Relaxed structures: Pnma ZrPtGe(100) on Im-3m W(110)

2 cells of ZrPtGe(100) on 9 of W(110), with [001] along [1-12]; the film is strained by +3.2% and +0.7% in the plane and −1.7% along its normal. The learned potential PET-MAD placed the film on the substrate, for up to three pairs of terminations. DFT then relaxed up to 6 Å on each side of the interface, with the rest of the substrate held and the rest of the film rigid, and the same atoms of each slab alone.

The interface (16 Ge, 16 Pt, 54 W and 16 Zr atoms), relaxed in r2SCAN+rVV10:
102
Lattice="0 7.7376 0 -8.2069 0 0 0 0 38.4" pbc="T T F"
W -7.294 1.292 6.723
W -4.559 1.292 6.723
W -1.823 1.292 6.723
W -8.206 3.872 6.723
W -5.47 3.872 6.723
W -2.735 3.872 6.723
W -6.382 6.451 6.723
W -3.647 6.451 6.723
W -0.911 6.451 6.723
W -8.206 0.001 8.874
W -5.47 0.001 8.874
W -2.734 0.001 8.874
W -6.382 2.58 8.874
W -3.646 2.58 8.874
W -0.911 2.58 8.874
W -7.294 5.16 8.874
W -4.558 5.16 8.874
W -1.823 5.16 8.874
W -7.295 1.29 11.102
W -4.559 1.29 11.102
W -1.824 1.29 11.102
W -5.471 3.869 11.102
W -2.736 3.869 11.102
W 0 3.869 11.102
W -6.383 6.448 11.102
W -3.647 6.448 11.102
W -0.912 6.448 11.102
W -2.73 0.001 13.338
W -6.392 2.583 13.327
W -3.654 2.583 13.333
W -0.909 2.582 13.332
W -7.291 5.164 13.335
W -4.551 5.164 13.328
W -1.82 5.158 13.341
W -5.471 7.736 13.333
W -0.001 7.732 13.335
W -4.558 1.3 15.542
W -7.302 1.293 15.554
W -1.83 1.291 15.552
W -5.468 3.879 15.577
W -2.716 3.873 15.577
W -0.004 3.879 15.587
W -6.386 6.445 15.566
W -0.91 6.438 15.601
W -3.636 6.452 15.565
W -6.357 2.677 17.73
W -4.569 5.106 17.743
W -8.197 0.062 17.779
W -3.65 2.545 17.752
W -0.876 2.6 17.766
W -7.306 5.234 17.845
W -5.469 7.696 17.751
W -2.735 7.703 17.807
W -1.85 5.14 17.867
Zr -6.595 1.276 20.031
Zr -2.33 1.71 20.094
Pt -0.164 3.79 20.112
Pt -4.608 3.623 20.161
Zr -4.201 6.52 20.182
Zr -0.622 6.562 20.226
Ge -2.403 4.555 21.316
Ge -6.493 4.787 21.457
Ge -4.473 1.113 21.763
Ge -0.374 1.078 21.881
Pt -6.532 7.191 22.236
Pt -2.433 7.224 22.358
Zr -6.532 2.509 23.12
Zr -2.424 2.419 23.192
Zr -4.465 5.359 23.352
Zr -0.391 5.365 23.352
Pt -4.488 0.561 24.322
Pt -0.366 0.55 24.395
Ge -6.52 6.847 24.833
Ge -2.435 6.855 24.881
Ge -4.486 3.044 24.962
Ge -0.366 3.048 24.966
Pt -6.53 4.432 25.588
Pt -2.426 4.432 25.588
Zr -6.53 1.489 26.392
Zr -2.426 1.489 26.392
Zr -4.478 6.36 26.721
Zr -0.374 6.36 26.721
Pt -4.476 3.407 27.532
Pt -0.372 3.407 27.532
Ge -6.529 4.802 28.149
Ge -2.425 4.802 28.149
Ge -4.477 0.962 28.198
Ge -0.374 0.962 28.198
Pt -6.527 7.263 28.84
Pt -2.424 7.263 28.84
Zr -6.529 2.385 29.756
Zr -2.426 2.385 29.756
Zr -4.474 5.45 30.101
Zr -0.37 5.45 30.101
Pt -4.479 0.532 30.656
Pt -0.375 0.532 30.656
Ge -6.529 6.983 31.509
Ge -2.425 6.983 31.509
Pt -6.528 4.389 31.65
Pt -2.424 4.389 31.65
Ge -4.477 2.904 31.658
Ge -0.374 2.904 31.658

The strained slab of Pnma ZrPtGe(100) alone (16 Ge, 16 Pt and 16 Zr atoms), relaxed in r2SCAN+rVV10:
48
Lattice="0 7.7376 0 -8.2069 0 0 0 0 25.6" pbc="T T F"
Zr -6.524 1.873 7.005
Zr -2.421 1.875 7.006
Zr -4.465 5.797 6.977
Zr -0.377 5.796 6.977
Pt -4.473 3.249 7.883
Pt -0.369 3.248 7.882
Pt -6.525 7.105 7.881
Pt -2.421 7.115 7.906
Ge -6.525 4.612 8.586
Ge -2.421 4.606 8.587
Ge -4.479 0.657 8.792
Ge -0.363 0.657 8.792
Zr -6.524 2.289 10.13
Zr -2.421 2.283 10.131
Zr -4.473 5.511 10.285
Zr -0.369 5.511 10.285
Pt -4.473 0.619 11.333
Pt -0.368 0.619 11.333
Ge -6.524 6.952 11.794
Ge -2.421 6.953 11.796
Ge -4.473 3.155 11.897
Ge -0.369 3.155 11.897
Pt -6.524 4.509 12.551
Pt -2.421 4.509 12.551
Zr -6.524 1.566 13.355
Zr -2.421 1.566 13.355
Zr -4.472 6.436 13.684
Zr -0.369 6.436 13.684
Pt -4.47 3.484 14.495
Pt -0.367 3.484 14.495
Ge -6.523 4.878 15.113
Ge -2.42 4.878 15.113
Ge -4.472 1.038 15.161
Ge -0.368 1.038 15.161
Pt -6.521 7.34 15.803
Pt -2.418 7.34 15.803
Zr -6.524 2.462 16.72
Zr -2.42 2.462 16.72
Zr -4.468 5.526 17.064
Zr -0.365 5.526 17.064
Pt -4.473 0.609 17.619
Pt -0.37 0.609 17.619
Ge -6.524 7.059 18.472
Ge -2.42 7.059 18.472
Ge -4.472 2.98 18.622
Ge -0.368 2.98 18.622
Pt -6.522 4.466 18.613
Pt -2.419 4.466 18.613

The interface (16 Ge, 16 Pt, 54 W and 16 Zr atoms), relaxed in r2SCAN+rVV10:
102
Lattice="0 7.7376 0 -8.2069 0 0 0 0 38.4" pbc="T T F"
W -7.294 1.292 6.844
W -4.559 1.292 6.844
W -1.823 1.292 6.844
W -8.206 3.872 6.844
W -5.47 3.872 6.844
W -2.735 3.872 6.844
W -6.382 6.451 6.844
W -3.647 6.451 6.844
W -0.911 6.451 6.844
W -8.206 0.001 8.995
W -5.47 0.001 8.995
W -2.734 0.001 8.995
W -6.382 2.58 8.995
W -3.646 2.58 8.995
W -0.911 2.58 8.995
W -7.294 5.16 8.995
W -4.558 5.16 8.995
W -1.823 5.16 8.995
W -7.295 1.29 11.223
W -4.559 1.29 11.223
W -1.824 1.29 11.223
W -5.471 3.869 11.223
W -2.736 3.869 11.223
W 0 3.869 11.223
W -6.383 6.448 11.223
W -3.647 6.448 11.223
W -0.912 6.448 11.223
W -8.202 0.005 13.448
W -1.819 5.152 13.45
W -5.472 0.008 13.456
W -2.736 0.005 13.451
W -6.381 2.591 13.46
W -3.653 2.587 13.46
W -0.905 2.587 13.454
W -7.285 5.158 13.464
W -4.564 5.16 13.454
W -0.905 6.435 15.65
W -7.279 1.314 15.666
W -4.558 1.321 15.699
W -1.823 1.31 15.667
W -8.199 3.874 15.741
W -5.472 3.87 15.747
W -2.744 3.857 15.69
W -6.388 6.452 15.721
W -3.657 6.451 15.656
W -2.719 0.015 17.771
W -0.024 0.033 17.757
W -1.854 5.184 17.824
W -5.476 0.039 17.863
W -0.895 2.622 17.905
W -4.541 5.184 17.86
W -6.387 2.593 17.977
W -3.62 2.606 18.079
W -7.311 5.196 18.078
Ge -7.233 0.519 20.031
Pt -1.103 6.684 20.003
Ge -3.351 0.466 20.133
Ge -5.268 3.898 20.083
Ge -1.305 4.064 20.144
Pt -5.376 6.456 20.157
Pt -7.428 2.87 20.835
Pt -3.262 2.782 21.084
Zr -3.217 5.651 21.632
Zr -7.442 5.615 21.687
Zr -1.205 0.869 22.035
Zr -5.33 0.924 22.073
Pt -5.317 3.776 22.911
Pt -1.199 3.762 22.886
Ge -7.365 2.38 23.474
Ge -5.309 6.228 23.53
Ge -3.254 2.34 23.556
Ge -1.23 6.236 23.591
Pt -7.352 7.645 24.094
Pt -3.291 7.628 24.146
Zr -7.368 4.704 25.005
Zr -3.265 4.704 25.005
Zr -5.316 1.837 25.334
Zr -1.213 1.837 25.334
Pt -5.316 6.632 26.138
Pt -1.213 6.632 26.138
Ge -7.368 0.318 26.773
Ge -3.264 0.318 26.773
Ge -5.316 4.186 26.848
Ge -1.213 4.186 26.848
Pt -7.364 2.764 27.371
Pt -3.261 2.764 27.371
Zr -7.374 5.742 28.343
Zr -3.271 5.742 28.343
Zr -5.317 0.85 28.592
Zr -1.213 0.85 28.592
Pt -5.323 3.879 29.455
Pt -1.219 3.879 29.455
Ge -7.375 2.441 29.895
Ge -3.272 2.441 29.895
Ge -5.32 6.338 30.399
Ge -1.217 6.338 30.399
Pt -7.371 0.028 30.759
Pt -3.268 0.028 30.759
Zr -7.374 4.769 31.362
Zr -3.271 4.769 31.362
Zr -5.322 1.665 31.596
Zr -1.218 1.665 31.596

The strained slab of Pnma ZrPtGe(100) alone (16 Ge, 16 Pt and 16 Zr atoms), relaxed in r2SCAN+rVV10:
48
Lattice="0 7.7376 0 -8.2069 0 0 0 0 25.6" pbc="T T F"
Pt -5.296 6.58 7.002
Pt -1.199 6.579 7.002
Ge -7.352 0.413 7.07
Ge -3.248 0.417 7.066
Ge -5.301 4.062 7.351
Ge -1.197 4.061 7.35
Pt -7.352 2.796 8.043
Pt -3.249 2.794 8.043
Zr -7.352 5.719 8.659
Zr -3.248 5.717 8.659
Zr -5.303 0.855 8.984
Zr -1.194 0.855 8.984
Pt -5.299 3.804 9.966
Pt -1.196 3.804 9.966
Ge -7.351 2.347 10.521
Ge -3.248 2.346 10.521
Ge -5.301 6.247 10.588
Ge -1.197 6.247 10.588
Pt -7.352 7.645 11.22
Pt -3.249 7.644 11.218
Zr -7.352 4.699 12.03
Zr -3.249 4.699 12.03
Zr -5.3 1.832 12.359
Zr -1.197 1.832 12.359
Pt -5.3 6.627 13.164
Pt -1.197 6.627 13.164
Ge -7.352 0.313 13.799
Ge -3.248 0.313 13.799
Ge -5.3 4.181 13.873
Ge -1.197 4.181 13.873
Pt -7.348 2.759 14.397
Pt -3.245 2.759 14.397
Zr -7.358 5.737 15.368
Zr -3.255 5.737 15.368
Zr -5.301 0.845 15.617
Zr -1.197 0.845 15.617
Pt -5.307 3.874 16.48
Pt -1.203 3.874 16.48
Ge -7.359 2.436 16.921
Ge -3.256 2.436 16.921
Ge -5.304 6.333 17.424
Ge -1.201 6.333 17.424
Pt -7.355 0.023 17.785
Pt -3.252 0.023 17.785
Zr -7.358 4.764 18.388
Zr -3.255 4.764 18.388
Zr -5.306 1.66 18.622
Zr -1.202 1.66 18.622

The interface (16 Ge, 16 Pt, 54 W and 16 Zr atoms), relaxed in r2SCAN+rVV10:
102
Lattice="0 7.7376 0 -8.2069 0 0 0 0 38.4" pbc="T T F"
W -7.294 1.292 6.61
W -4.559 1.292 6.61
W -1.823 1.292 6.61
W -8.206 3.872 6.61
W -5.47 3.872 6.61
W -2.735 3.872 6.61
W -6.382 6.451 6.61
W -3.647 6.451 6.61
W -0.911 6.451 6.61
W -8.206 0.001 8.761
W -5.47 0.001 8.761
W -2.734 0.001 8.761
W -6.382 2.58 8.761
W -3.646 2.58 8.761
W -0.911 2.58 8.761
W -7.294 5.16 8.761
W -4.558 5.16 8.761
W -1.823 5.16 8.761
W -7.295 1.29 10.989
W -4.559 1.29 10.989
W -1.824 1.29 10.989
W -5.471 3.869 10.989
W -2.736 3.869 10.989
W 0 3.869 10.989
W -6.383 6.448 10.989
W -3.647 6.448 10.989
W -0.912 6.448 10.989
W -8.198 0.005 13.219
W -5.462 0 13.219
W -2.728 0.006 13.222
W -6.372 2.575 13.23
W -3.639 2.58 13.222
W -0.899 2.58 13.218
W -7.285 5.16 13.222
W -4.553 5.155 13.215
W -1.814 5.157 13.218
W -2.73 3.875 15.432
W -6.367 6.439 15.433
W -3.63 6.466 15.447
W -7.258 1.291 15.468
W -4.537 1.287 15.499
W -1.798 1.294 15.456
W -5.465 3.849 15.454
W -8.184 3.875 15.463
W -0.9 6.453 15.452
W -8.137 0 17.604
W -0.924 2.564 17.589
W -1.81 5.15 17.64
W -4.532 5.213 17.596
W -3.618 2.608 17.664
W -7.25 5.192 17.675
W -5.468 7.713 17.665
W -2.671 0.032 17.753
W -6.376 2.575 17.786
Pt -4.56 1.14 19.849
Ge -3.767 6.456 19.79
Ge -0.966 6.476 19.779
Pt -0.661 1.125 19.966
Zr -0.284 3.915 20
Zr -4.925 4.016 20.041
Ge -6.691 1.863 20.832
Ge -2.629 2.271 20.846
Pt -2.673 4.616 21.687
Pt -6.753 4.427 21.874
Zr -6.836 7.182 22.273
Zr -2.609 7.418 22.25
Zr -4.672 2.481 22.764
Zr -0.629 2.511 22.776
Pt -0.617 5.446 23.53
Pt -4.697 5.431 23.557
Ge -4.706 0.097 24.138
Ge -0.598 0.119 24.185
Ge -2.651 4.031 24.169
Ge -6.753 3.997 24.272
Pt -6.752 1.55 24.858
Pt -2.648 1.55 24.858
Zr -6.751 6.345 25.661
Zr -2.648 6.345 25.661
Zr -4.699 3.478 25.99
Zr -0.596 3.478 25.99
Pt -4.7 0.535 26.794
Pt -0.596 0.535 26.794
Ge -6.753 1.944 27.402
Ge -2.649 1.944 27.402
Ge -4.7 5.809 27.48
Ge -0.596 5.809 27.48
Pt -6.75 4.41 28.134
Pt -2.647 4.41 28.134
Zr -6.753 7.257 28.922
Zr -2.649 7.257 28.922
Zr -4.701 2.584 29.295
Zr -0.597 2.584 29.295
Pt -4.699 5.387 30.034
Pt -0.596 5.387 30.034
Pt -6.753 1.485 30.857
Pt -2.65 1.485 30.857
Ge -6.754 3.932 30.869
Ge -2.651 3.932 30.869
Ge -4.7 0.15 31.165
Ge -0.597 0.15 31.165
Zr -6.752 6.359 31.88
Zr -2.648 6.359 31.88

The strained slab of Pnma ZrPtGe(100) alone (16 Ge, 16 Pt and 16 Zr atoms), relaxed in r2SCAN+rVV10:
48
Lattice="0 7.7376 0 -8.2069 0 0 0 0 25.6" pbc="T T F"
Zr -4.518 3.401 6.769
Zr -0.415 3.401 6.769
Ge -6.57 1.839 7.423
Ge -2.466 1.839 7.424
Pt -4.518 0.556 7.744
Pt -0.415 0.556 7.744
Ge -4.518 5.84 7.828
Ge -0.415 5.84 7.828
Pt -6.57 4.372 8.516
Pt -2.467 4.372 8.516
Zr -6.57 7.204 9.339
Zr -2.466 7.204 9.339
Zr -4.518 2.476 9.695
Zr -0.414 2.476 9.695
Pt -4.518 5.338 10.485
Pt -0.414 5.338 10.485
Ge -6.569 3.969 11.13
Ge -2.466 3.969 11.13
Ge -4.518 0.086 11.207
Ge -0.415 0.086 11.207
Pt -6.57 1.513 11.831
Pt -2.466 1.513 11.831
Zr -6.57 6.308 12.635
Zr -2.466 6.308 12.635
Zr -4.518 3.441 12.964
Zr -0.414 3.441 12.964
Pt -4.518 0.498 13.768
Pt -0.415 0.498 13.768
Ge -6.571 1.907 14.376
Ge -2.468 1.907 14.376
Ge -4.518 5.772 14.454
Ge -0.415 5.772 14.454
Pt -6.569 4.373 15.107
Pt -2.465 4.373 15.107
Zr -6.571 7.22 15.895
Zr -2.468 7.22 15.895
Zr -4.519 2.547 16.269
Zr -0.416 2.547 16.269
Pt -4.518 5.35 17.008
Pt -0.414 5.35 17.008
Pt -6.572 1.448 17.831
Pt -2.468 1.448 17.831
Ge -6.572 3.895 17.843
Ge -2.469 3.895 17.843
Ge -4.518 0.113 18.139
Ge -0.415 0.113 18.139
Zr -6.57 6.322 18.854
Zr -2.466 6.322 18.854
